Relaxed structures: CuF3

Biaxial strain was applied to CuF3 in the (10-10) plane. Positive strain is tensile. The atoms and the rest of the lattice relaxed, so that the only stress is the imposed one.

CuF3 (P6322), relaxed in GAM (VASP):
{"group": "P6_322", "cell": {"a": 4.826, "c": 4.579}, "sites": [["Cu", "2c", "1/3", "2/3", 0.25], ["F", "6g", 0, 0.3514, 0.5]]}

CuF3 (P6322), relaxed in BLYP+D3(BJ) (SIESTA):
{"group": "P6_322", "cell": {"a": 4.745, "c": 4.555}, "sites": [["Cu", "2c", "1/3", "2/3", 0.25], ["F", "6g", 0, 0.3415, 0.5]]}

CuF3 (P6322), -1% biaxial strain in the (10-10) plane, relaxed in r2SCAN (our DFT code):
{"group": "C222_1", "cell": {"a": 4.645, "b": 8.204, "c": 4.409}, "sites": [["Cu", "4b", 0, 0.3341, 0.75], ["F", "4a", 0.1476, 0.5, 0.5], ["F", "8c", 0.1754, 0.1766, 0.5004]]}

CuF3 (P6322), -1% biaxial strain in the (10-10) plane, relaxed in PBEsol (our DFT code):
{"group": "C222_1", "cell": {"a": 4.658, "b": 8.229, "c": 4.412}, "sites": [["Cu", "4b", 0, 0.3341, 0.75], ["F", "4a", 0.149, 0.5, 0.5], ["F", "8c", 0.1744, 0.1759, 0.5005]]}

CuF3 (P6322), -1% biaxial strain in the (10-10) plane, relaxed in HSE06 (our DFT code):
{"group": "C222_1", "cell": {"a": 4.704, "b": 8.406, "c": 4.438}, "sites": [["Cu", "4b", 0, 0.3365, 0.75], ["F", "4a", 0.1731, 0.5, 0.5], ["F", "8c", 0.2039, 0.1678, 0.4831]]}

CuF3 (P6322), -1% biaxial strain in the (10-10) plane, relaxed in BLYP+D3(BJ) (SIESTA):
{"group": "C222_1", "cell": {"a": 4.697, "b": 8.304, "c": 4.511}, "sites": [["Cu", "4b", 0, 0.3342, 0.75], ["F", "4a", 0.1602, 0.5, 0.5], ["F", "8c", 0.1691, 0.1707, 0.5006]]}

CuF3 (P6322), -2% biaxial strain in the (10-10) plane, relaxed in r2SCAN (our DFT code):
{"group": "C222_1", "cell": {"a": 4.598, "b": 8.289, "c": 4.364}, "sites": [["Cu", "4b", 0, 0.3348, 0.75], ["F", "4a", 0.1492, 0.5, 0.5], ["F", "8c", 0.1738, 0.1762, 0.5011]]}

CuF3 (P6322), -2% biaxial strain in the (10-10) plane, relaxed in PBEsol (our DFT code):
{"group": "C222_1", "cell": {"a": 4.611, "b": 8.314, "c": 4.368}, "sites": [["Cu", "4b", 0, 0.3349, 0.75], ["F", "4a", 0.1505, 0.5, 0.5], ["F", "8c", 0.1726, 0.1756, 0.5014]]}

CuF3 (P6322), -2% biaxial strain in the (10-10) plane, relaxed in HSE06 (our DFT code):
{"group": "C222_1", "cell": {"a": 4.656, "b": 8.484, "c": 4.393}, "sites": [["Cu", "4b", 0, 0.337, 0.75], ["F", "4a", 0.1745, 0.5, 0.5], ["F", "8c", 0.2015, 0.1674, 0.4859]]}

CuF3 (P6322), -2% biaxial strain in the (10-10) plane, relaxed in BLYP+D3(BJ) (SIESTA):
{"group": "C222_1", "cell": {"a": 4.649, "b": 8.407, "c": 4.465}, "sites": [["Cu", "4b", 0, 0.3351, 0.75], ["F", "4a", 0.1614, 0.5, 0.5], ["F", "8c", 0.1676, 0.1707, 0.5016]]}

CuF3 (P6322), -3% biaxial strain in the (10-10) plane, relaxed in r2SCAN (our DFT code):
{"group": "C222_1", "cell": {"a": 4.551, "b": 8.379, "c": 4.32}, "sites": [["Cu", "4b", 0, 0.3357, 0.75], ["F", "4a", 0.1508, 0.5, 0.5], ["F", "8c", 0.1722, 0.1758, 0.5022]]}

CuF3 (P6322), -3% biaxial strain in the (10-10) plane, relaxed in PBEsol (our DFT code):
{"group": "C222_1", "cell": {"a": 4.564, "b": 8.405, "c": 4.323}, "sites": [["Cu", "4b", 0, 0.3357, 0.75], ["F", "4a", 0.152, 0.5, 0.5], ["F", "8c", 0.1709, 0.1753, 0.5025]]}

CuF3 (P6322), -3% biaxial strain in the (10-10) plane, relaxed in GAM (VASP):
{"group": "C222_1", "cell": {"a": 4.682, "b": 8.616, "c": 4.442}, "sites": [["Cu", "4b", 0, 0.3357, 0.75], ["F", "4a", 0.1536, 0.5, 0.5], ["F", "8c", 0.1708, 0.175, 0.5024]]}

CuF3 (P6322), -3% biaxial strain in the (10-10) plane, relaxed in HSE06 (our DFT code):
{"group": "C222_1", "cell": {"a": 4.609, "b": 8.567, "c": 4.349}, "sites": [["Cu", "4b", 0, 0.3375, 0.75], ["F", "4a", 0.1754, 0.5, 0.5], ["F", "8c", 0.1992, 0.1672, 0.4892]]}

CuF3 (P6322), -3% biaxial strain in the (10-10) plane, relaxed in BLYP+D3(BJ) (SIESTA):
{"group": "C222_1", "cell": {"a": 4.602, "b": 8.507, "c": 4.419}, "sites": [["Cu", "4b", 0, 0.3361, 0.75], ["F", "4a", 0.1628, 0.5, 0.5], ["F", "8c", 0.1659, 0.1707, 0.503]]}

CuF3 (P6322), -3% biaxial strain in the (10-10) plane, other dimensions held, relaxed in r2SCAN (our DFT code):
{"group": "C222_1", "cell": {"a": 4.551, "b": 8.127, "c": 4.32}, "sites": [["Cu", "4b", 0, 0.3345, 0.75], ["F", "4a", 0.1553, 0.5, 0.5], ["F", "8c", 0.1711, 0.173, 0.5011]]}

CuF3 (P6322), -3% biaxial strain in the (10-10) plane, other dimensions held, relaxed in PBEsol (our DFT code):
{"group": "C222_1", "cell": {"a": 4.564, "b": 8.149, "c": 4.323}, "sites": [["Cu", "4b", 0, 0.3345, 0.75], ["F", "4a", 0.1567, 0.5, 0.5], ["F", "8c", 0.17, 0.1723, 0.5012]]}

CuF3 (P6322), -3% biaxial strain in the (10-10) plane, other dimensions held, relaxed in HSE06 (our DFT code):
{"group": "C222_1", "cell": {"a": 4.609, "b": 8.229, "c": 4.349}, "sites": [["Cu", "4b", 0, 0.3363, 0.75], ["F", "4a", 0.1825, 0.5, 0.5], ["F", "8c", 0.1989, 0.1652, 0.4875]]}

CuF3 (P6322), -3% biaxial strain in the (10-10) plane, other dimensions held, relaxed in BLYP+D3(BJ) (SIESTA):
{"group": "C222_1", "cell": {"a": 4.602, "b": 8.217, "c": 4.419}, "sites": [["Cu", "4b", 0, 0.3347, 0.75], ["F", "4a", 0.1677, 0.5, 0.5], ["F", "8c", 0.1651, 0.1673, 0.5016]]}
